Relaxed point defects in TaVO5 (Pnma)

Each is one defect in a periodic cell, named by the atoms that it adds and removes. Nearby atoms may have rearranged, and its site needn't be the most stable one. Unless it was free, the lattice is the bulk crystal's, which may come from another functional.

F in place of one O atom (FO199Ta40V40, charge +1), relaxed in r2SCAN+rVV10:
280
Lattice="11.8728 -11.081 6.9552 -11.8728 -11.081 6.9552 0 -16.6216 -6.9552" pbc="T T T"
O -0.951 -15.281 -4.768
O 1.426 -16.662 -4.651
O 1.473 -19.448 -4.536
V 1.839 -18.022 -3.698
O -3.529 -20.78 -3.631
V -1.842 -20.782 -3.28
O 3.522 -17.987 -3.331
V -1.835 -15.244 -3.285
Ta -6.624 -23.545 -2.377
Ta 5.25 -23.542 -2.371
O -1.459 -22.177 -2.392
O -1.447 -19.387 -2.395
Ta 5.246 -18.012 -2.384
O -1.477 -16.638 -2.392
O -1.392 -13.857 -2.407
O -1.456 -11.129 -2.42
O 0.955 -23.537 -2.223
O 0.953 -17.984 -2.232
O 0.996 -12.435 -2.175
O -4.987 -23.544 -1.26
O 6.894 -23.54 -1.262
O -4.982 -18.003 -1.265
O -7.403 -24.931 -1.097
O 4.477 -24.919 -1.087
Ta -0.688 -23.549 -1.103
O -7.404 -22.176 -1.09
O 4.478 -22.174 -1.083
O 4.463 -19.381 -1.101
Ta -0.685 -18.015 -1.104
O 4.471 -16.632 -1.094
O 4.468 -13.841 -1.111
Ta -0.701 -12.468 -1.086
Ta -0.679 -6.958 -1.087
V -7.788 -26.329 -0.216
V 4.095 -26.313 -0.196
O -2.407 -23.558 -0.166
V -7.779 -20.778 -0.201
V 4.093 -20.775 -0.202
O -2.405 -18.019 -0.168
V 4.08 -15.232 -0.22
O -2.412 -12.482 -0.17
O -2.407 -6.935 -0.168
O 9.47 -23.554 -0.15
O -0.04 -5.477 -0.068
O 0.008 -24.931 -0.006
O -0.003 -22.162 -0.003
O 0.012 -19.388 -0.004
O -0.008 -16.615 -0.011
O 0.006 -13.836 0.017
O -0.022 -11.052 -0.017
O 0.029 -2.693 0.047
O -9.485 -26.336 0.149
O 2.399 -15.231 0.145
O 0.033 -8.272 0.054
O 2.412 -26.312 0.168
V -4.091 -23.548 0.203
V 7.782 -23.544 0.207
O 2.411 -20.782 0.169
V -4.088 -18.006 0.196
V 7.774 -18.003 0.2
V -4.1 -12.467 0.204
O 2.413 -9.711 0.164
O -4.476 -27.693 1.083
O 7.405 -27.685 1.105
Ta 0.687 -26.316 1.098
O -4.481 -24.943 1.087
O 7.387 -24.937 1.093
O -4.462 -22.148 1.089
O 7.399 -22.147 1.094
Ta 0.686 -20.782 1.101
O -4.474 -19.399 1.086
O 7.402 -19.398 1.094
O -4.461 -16.608 1.085
O 7.377 -16.608 1.085
Ta 0.682 -15.246 1.104
O -4.484 -13.861 1.088
O -4.471 -11.071 1.09
Ta 0.701 -9.714 1.12
O -4.482 -8.32 1.088
Ta 0.684 -4.166 1.093
O -6.896 -26.329 1.249
Ta -11.124 -26.201 1.197
O 4.985 -26.315 1.271
O -6.885 -20.785 1.263
O 4.987 -20.765 1.261
O -6.882 -15.246 1.26
O 4.963 -15.218 1.261
O 4.991 -9.689 1.266
O -0.961 -26.306 2.208
O -0.956 -20.776 2.211
O 10.91 -20.767 2.206
O -0.958 -15.237 2.211
O -0.95 -9.702 2.215
O -0.959 -4.164 2.202
O 1.437 -5.571 2.333
O 1.458 -30.481 2.392
O 1.452 -27.691 2.388
Ta -5.251 -26.323 2.366
Ta 6.62 -26.304 2.39
O -10.418 -24.905 2.389
O 1.457 -24.945 2.391
O 1.454 -22.155 2.387
O -10.403 -22.092 2.449
Ta -5.239 -20.772 2.371
Ta 6.624 -20.772 2.378
O -10.435 -19.367 2.362
O 1.456 -19.411 2.394
O 1.456 -16.621 2.378
Ta -5.239 -15.249 2.377
Ta 6.582 -15.241 2.368
O 1.47 -13.885 2.402
O 1.454 -11.098 2.38
Ta -5.247 -9.695 2.382
O 1.486 -8.362 2.422
O -3.527 -31.874 3.316
V 1.842 -29.084 3.275
O -3.534 -26.309 3.312
O 8.351 -26.287 3.329
V -10.007 -23.475 3.321
V 1.841 -23.548 3.274
O -3.522 -20.768 3.318
O 8.345 -20.779 3.326
V -10.031 -17.992 3.279
V 1.84 -18.013 3.275
O 8.335 -15.289 3.314
O -3.524 -15.239 3.321
V 1.85 -12.487 3.283
O -3.526 -9.708 3.318
V 1.846 -6.936 3.27
O -5.939 -30.474 3.471
O 5.93 -30.474 3.476
O -5.931 -27.705 3.476
O 5.943 -27.699 3.484
O -5.954 -24.932 3.462
O 5.93 -24.927 3.487
O -5.909 -22.162 3.482
O 5.93 -22.156 3.478
O -5.937 -19.393 3.473
O 5.938 -19.391 3.483
O -5.929 -16.627 3.478
O 5.91 -16.622 3.473
O -5.929 -13.856 3.469
O 5.955 -13.852 3.495
O -5.942 -11.084 3.472
O 5.932 -11.078 3.48
O -5.93 -8.309 3.48
O 5.939 -8.309 3.485
O -5.936 -5.541 3.478
O 5.937 -5.54 3.478
O 3.527 -29.076 3.638
O -8.334 -23.495 3.642
O 3.525 -23.544 3.635
O -8.345 -18.003 3.63
O 3.523 -18.016 3.639
V 10.008 -15.314 3.635
O -8.35 -12.494 3.627
O 3.534 -12.474 3.644
O 3.527 -6.908 3.64
V -1.846 -31.85 3.687
V -1.849 -26.298 3.674
V -1.839 -20.772 3.681
V 10.031 -20.795 3.678
V -1.84 -15.236 3.682
V -1.841 -9.701 3.681
O -1.483 -30.429 4.54
O 10.4 -16.703 4.5
O -1.44 -33.219 4.618
Ta 5.248 -29.088 4.575
O -1.455 -27.69 4.572
O -1.468 -24.901 4.557
Ta -6.581 -23.543 4.588
Ta 5.24 -23.534 4.579
O -1.456 -22.165 4.577
O -1.454 -19.375 4.564
O 10.438 -19.424 4.6
Ta -6.623 -18.011 4.578
Ta 5.239 -18.011 4.585
O -1.454 -16.63 4.568
O 10.424 -13.891 4.575
O -1.455 -13.84 4.566
Ta -6.619 -12.479 4.566
Ta 5.252 -12.46 4.59
O -1.452 -11.094 4.568
O -1.457 -8.304 4.565
O 0.951 -29.083 4.741
O 0.959 -23.546 4.745
O 0.956 -18.007 4.745
O 0.962 -12.477 4.749
O 0.959 -34.622 4.754
O -10.909 -18.018 4.752
O -4.99 -29.094 5.69
O -4.962 -23.565 5.695
O 6.883 -23.537 5.696
O -4.986 -18.018 5.695
O 6.886 -17.998 5.693
O -4.983 -12.469 5.685
O 6.897 -12.454 5.707
Ta -0.7 -29.07 5.836
Ta 11.125 -12.586 5.76
Ta -0.684 -34.619 5.864
O 4.483 -30.464 5.868
O 4.472 -27.712 5.866
O 4.484 -24.921 5.869
Ta -0.681 -23.538 5.853
O -7.376 -22.175 5.871
O 4.462 -22.176 5.871
O -7.401 -19.385 5.862
O 4.474 -19.384 5.87
Ta -0.685 -18.002 5.855
O -7.397 -16.635 5.862
O 4.464 -16.635 5.867
O -7.387 -13.845 5.863
O 4.482 -13.84 5.869
Ta -0.686 -12.467 5.858
O -7.403 -11.098 5.851
O 4.476 -11.09 5.873
V -7.782 -15.239 6.749
O -2.413 -29.073 6.791
V 4.102 -26.316 6.752
O -2.398 -23.552 6.812
V -7.774 -20.781 6.755
V 4.089 -20.777 6.76
O -2.411 -18.001 6.788
V 4.092 -15.236 6.754
O -2.411 -12.471 6.789
O 9.486 -12.448 6.807
O -0.025 -36.085 6.917
O -0.03 -30.507 6.909
O -0.003 -24.945 6.942
O 0.037 -33.302 7.018
O 0.021 -27.728 6.969
O 0.008 -22.167 6.965
O -0.01 -19.394 6.961
O 0.002 -16.621 6.958
O -0.007 -13.851 6.964
O 0 -11.081 6.956
O 2.408 -31.85 7.124
O 2.413 -26.302 7.127
O 2.406 -20.766 7.124
O -9.47 -15.23 7.106
O 2.408 -15.226 7.122
V -4.079 -23.551 7.176
V -4.092 -18.008 7.159
V 7.78 -18.006 7.157
V -4.094 -12.47 7.152
V 7.789 -12.454 7.173
Ta 0.68 -31.827 8.044
Ta 0.702 -26.316 8.042
O -4.47 -22.151 8.05
O -4.477 -16.609 8.04
O 7.406 -16.608 8.046
O -4.476 -13.864 8.043
O -4.467 -24.942 8.067
Ta 0.686 -20.769 8.061
O -4.463 -19.402 8.057
Ta 0.688 -15.234 8.059
O 7.404 -13.852 8.054
O 4.983 -20.78 8.221
O -6.894 -15.243 8.218
O 4.988 -15.24 8.216
O -0.995 -26.349 9.132
O -0.952 -20.797 9.188
O -0.955 -15.245 9.179
O 1.474 -22.148 9.348
Ta -5.246 -20.771 9.34
O 1.458 -16.608 9.348
Ta -5.25 -15.241 9.327
Ta 6.625 -15.238 9.333
O 1.454 -27.66 9.374
O 1.395 -24.93 9.365
O 1.45 -19.399 9.352
V 1.836 -23.542 10.241
V 1.843 -18.002 10.236
O -3.521 -20.795 10.287
O 3.53 -18.003 10.587
V -1.839 -20.766 10.654
O -1.47 -19.345 11.5
O -1.428 -22.131 11.599
O 0.953 -23.505 11.724
F -0.002 -22.159 13.907

F in place of one O atom (FO79Ta16V16, charge +1), loosely relaxed in HSE06:
112
Lattice="0 11.081 6.9552 0 11.081 -6.9552 -11.8728 0 6.9552" pbc="T T T"
O -0.909 12.428 -4.734
O -3.501 12.492 -3.663
V -1.825 6.924 -3.264
V -1.829 12.462 -3.286
O -1.479 16.567 -2.454
O -1.467 8.314 -2.39
O -1.484 11.083 -2.386
O -1.404 13.834 -2.407
O -1.455 5.556 -2.346
O -5.04 9.684 -1.22
O -5.051 15.238 -1.218
Ta -0.692 4.158 -1.09
Ta -0.707 9.707 -1.108
O -7.412 11.087 -1.115
Ta -0.707 15.217 -1.078
O -2.411 4.165 -0.167
O -2.43 9.69 -0.203
V -7.772 12.457 -0.218
O -2.437 15.22 -0.225
O -0.052 16.678 -0.051
O -0.006 2.711 -0.027
O 0 8.3 -0.022
O -0.002 11.085 -0.004
V -4.088 4.158 0.22
V -4.103 9.688 0.208
O -9.456 12.442 0.192
V -4.111 15.233 0.203
O -4.451 2.781 1.109
O -4.476 5.536 1.099
O -4.461 8.313 1.109
O -4.459 11.072 1.098
O -4.463 13.859 1.103
O -4.445 16.618 1.093
O -4.443 19.403 1.104
O -6.868 6.938 1.229
O -6.84 12.459 1.212
Ta -11.102 12.589 1.198
O -0.95 6.903 2.211
O -10.431 11.041 2.31
O -0.902 12.453 2.269
O -0.907 17.999 2.251
Ta -5.244 1.394 2.39
Ta -5.281 6.928 2.37
O -10.385 8.29 2.39
Ta -5.234 12.458 2.376
O -10.404 13.888 2.379
Ta -5.221 18.004 2.381
O -3.514 6.887 3.277
V -10.041 9.687 3.253
O -3.501 12.456 3.287
V -10.015 15.302 3.319
O -3.494 17.999 3.29
O -5.934 -0.001 3.476
O -5.946 2.772 3.483
O -5.956 5.544 3.475
O -5.927 8.313 3.487
O -5.935 11.081 3.476
O -5.948 13.848 3.467
O -5.914 16.617 3.476
O -5.93 19.388 3.472
V -1.857 6.859 3.635
O -8.379 4.166 3.663
O -8.372 9.711 3.663
V -1.832 12.473 3.699
O -8.359 15.279 3.677
Ta -6.652 4.159 4.571
O -1.463 8.263 4.584
Ta -6.639 9.705 4.576
O -1.447 11.112 4.634
O -1.485 13.863 4.572
Ta -6.591 15.235 4.584
Ta -6.628 20.768 4.563
O -10.967 4.162 4.701
O -10.971 9.713 4.683
O -10.922 15.263 4.743
O -5.034 9.706 5.741
O -5.004 15.226 5.725
Ta -0.769 9.572 5.754
O -7.411 13.851 5.846
O -7.424 19.385 5.845
O -7.432 2.763 5.85
O -7.426 5.547 5.857
O -7.411 8.307 5.851
O -7.414 11.092 5.853
O -7.395 16.63 5.853
V -7.762 6.931 6.749
V -7.769 12.475 6.745
V -7.785 18.006 6.734
O -2.417 9.718 6.76
F -0.004 11.085 6.949
O -11.826 5.493 6.997
O -11.869 13.869 6.979
O -11.861 19.461 6.989
O -9.462 17.996 7.12
O -9.436 6.941 7.176
V -4.101 9.707 7.171
O -9.442 12.472 7.156
Ta -11.166 6.946 8.03
Ta -11.181 18.003 8.043
O -4.456 11.079 8.067
Ta -11.166 12.455 8.061
O -6.822 6.924 8.171
O -6.832 12.476 8.173
O -10.392 11.075 9.335
O -10.401 13.843 9.347
O -10.423 16.599 9.294
O -10.397 5.587 9.398
O -10.462 8.323 9.363
V -10.043 9.699 10.238
V -10.048 15.236 10.217
O -8.371 9.675 10.616
O -10.964 9.733 11.686

F in place of one O atom (FO79Ta16V16, atomic moments summing to 0.9 μB), loosely relaxed in HSE06:
112
Lattice="0 11.081 6.9552 0 11.081 -6.9552 -11.8728 0 6.9552" pbc="T T T"
O -0.915 12.43 -4.727
O -3.513 12.486 -3.661
O -5.925 11.066 -3.474
V -1.83 6.929 -3.257
V -1.834 12.452 -3.282
O -1.459 16.577 -2.477
O -1.476 5.551 -2.351
O -1.477 8.314 -2.373
O -1.495 11.073 -2.386
O -1.429 13.819 -2.388
O -5.029 9.651 -1.229
O -5.069 15.235 -1.217
Ta -0.701 4.143 -1.091
Ta -0.696 9.697 -1.094
O -7.385 11.078 -1.117
Ta -0.647 15.215 -1.119
O -2.465 15.233 -0.264
O -2.431 9.696 -0.191
V -7.777 12.447 -0.223
O -0.009 2.708 -0.053
O -2.404 4.154 -0.14
O -0.003 8.32 -0.019
O -0.09 16.69 -0.026
O -0.031 13.882 0.07
V -4.086 4.157 0.236
V -4.103 9.676 0.206
O -9.45 12.401 0.161
V -4.097 15.234 0.193
O -4.48 2.773 1.115
O -4.477 5.541 1.119
O -4.458 8.305 1.118
O -4.476 11.064 1.08
O -4.441 13.847 1.1
O -4.435 16.625 1.091
O -4.463 19.407 1.094
O -6.877 6.948 1.243
O -6.845 12.475 1.214
Ta -11.095 12.607 1.211
O -0.998 6.951 2.181
O -10.429 11.037 2.305
O -0.892 12.426 2.279
O -10.408 13.893 2.322
O -0.901 18.018 2.268
Ta -5.246 1.39 2.4
Ta -5.282 6.924 2.381
O -10.372 8.285 2.386
Ta -5.23 12.468 2.361
Ta -5.222 17.989 2.373
V -10.042 9.686 3.247
O -3.529 6.891 3.307
O -3.492 12.415 3.27
V -9.984 15.353 3.314
O -3.495 18.019 3.283
O -5.96 2.765 3.487
O -5.964 5.54 3.48
O -5.932 8.314 3.489
O -5.937 11.083 3.461
O -5.885 13.842 3.484
O -5.89 16.613 3.478
O -5.936 19.376 3.464
V -1.861 6.871 3.628
O -8.384 4.172 3.658
O -8.371 9.718 3.664
V -1.832 12.463 3.698
O -8.292 15.214 3.73
Ta -6.656 4.153 4.579
O -1.459 8.271 4.586
Ta -6.636 9.716 4.563
O -1.454 11.114 4.647
O -1.504 13.873 4.555
Ta -6.587 15.225 4.577
Ta -6.627 20.755 4.556
O -10.974 4.165 4.695
O -10.975 9.712 4.675
O -10.934 15.229 4.811
O -5.029 9.715 5.73
O -4.963 15.241 5.741
O -7.451 2.76 5.843
O -7.443 5.548 5.85
O -7.398 8.311 5.846
Ta -0.758 9.582 5.771
O -7.426 19.38 5.848
O -7.412 11.088 5.856
O -7.336 13.844 5.897
O -7.354 16.628 5.874
V -7.769 6.937 6.741
V -7.781 18 6.74
O -2.422 9.704 6.764
V -7.762 12.468 6.758
O -11.869 11.099 6.941
F -0.02 11.078 6.948
O -11.843 5.514 6.96
O -11.849 19.458 6.988
O -9.446 12.502 7.132
O -9.461 17.97 7.112
O -9.442 6.969 7.151
V -4.105 9.709 7.166
Ta -11.169 6.92 8.038
Ta -11.169 12.465 8.049
Ta -11.19 17.993 8.037
O -4.463 11.083 8.062
O -6.833 6.915 8.168
O -6.86 12.436 8.205
O -10.475 8.355 9.34
O -10.367 11.092 9.326
O -10.427 16.594 9.286
O -10.467 5.649 9.366
O -10.395 13.835 9.353
V -10.043 9.711 10.229
V -10.051 15.234 10.216
O -8.368 9.663 10.612
O -10.968 9.741 11.676
